Relaxed point defects in ScSe2Cu (P3m1)

Each is one defect in a periodic cell, named by the atoms that it adds and removes. Nearby atoms may have rearranged, and its site needn't be the most stable one. Unless it was free, the lattice is the bulk crystal's, which may come from another functional.

One Se vacancy (Cu18Sc18Se35), relaxed in r2SCAN:
71
Lattice="-11.7489 0 0 5.8745 -10.1749 0 -17.6234 10.1749 12.594" pbc="T T T"
Sc -7.807 -6.798 0.106
Sc -3.916 -6.809 0.084
Sc -0.026 -6.798 0.106
Sc -9.791 -3.362 0.106
Sc -5.873 -3.391 0.056
Sc -1.959 -3.391 0.056
Sc -11.727 0.013 0.084
Sc -7.855 0.013 0.084
Sc -3.916 -0.001 0.056
Se 1.958 -7.925 1.499
Se -7.823 -4.517 1.499
Se -3.916 -4.521 1.477
Se -0.009 -4.517 1.499
Se -5.873 -1.131 1.477
Se -1.959 -1.131 1.477
Se -5.838 -7.935 1.563
Se -1.994 -7.935 1.563
Se -9.791 -1.089 1.563
Cu -3.916 -4.551 3.876
Cu -11.79 -4.498 3.903
Cu -7.792 -4.498 3.903
Cu -13.682 -1.116 3.876
Cu -5.9 -1.116 3.876
Cu -15.665 2.214 3.903
Cu -9.791 -0.303 3.992
Cu -11.032 1.847 3.992
Cu -8.55 1.847 3.992
Se -5.86 -5.76 4.679
Se -1.972 -5.76 4.679
Se -9.791 -5.653 4.718
Se -3.916 -2.261 4.661
Se -11.663 -2.195 4.679
Se -7.918 -2.195 4.679
Se -13.607 1.172 4.679
Se -5.975 1.172 4.679
Sc -13.694 -3.399 6.264
Sc -5.888 -3.399 6.264
Sc -15.665 0.015 6.264
Sc -9.791 -3.392 6.362
Sc -11.823 -0.043 6.361
Sc -7.758 -0.043 6.361
Sc -17.623 3.392 6.362
Sc -13.707 3.392 6.362
Sc -9.791 3.478 6.361
Se -17.582 -1.154 7.749
Se -13.748 -1.154 7.749
Se -9.791 -1.089 7.737
Se -19.618 2.24 7.737
Se -11.713 2.24 7.737
Se -21.54 5.7 7.749
Se -15.665 2.239 7.766
Se -17.643 5.664 7.766
Se -13.688 5.664 7.766
Cu -9.791 -1.123 10.134
Cu -19.588 2.257 10.134
Cu -11.742 2.257 10.134
Cu -17.631 -1.126 10.152
Cu -13.7 -1.126 10.152
Cu -15.665 2.267 10.168
Cu -21.54 5.644 10.152
Cu -17.618 5.65 10.168
Cu -13.712 5.65 10.168
Se -21.54 1.131 11.019
Se -17.634 1.137 11.026
Se -13.697 1.137 11.026
Se -23.498 4.51 11.026
Se -19.581 4.51 11.026
Se -25.466 7.92 11.026
Se -21.54 7.914 11.005
Se -17.613 7.92 11.026
Se -15.665 4.522 11.064
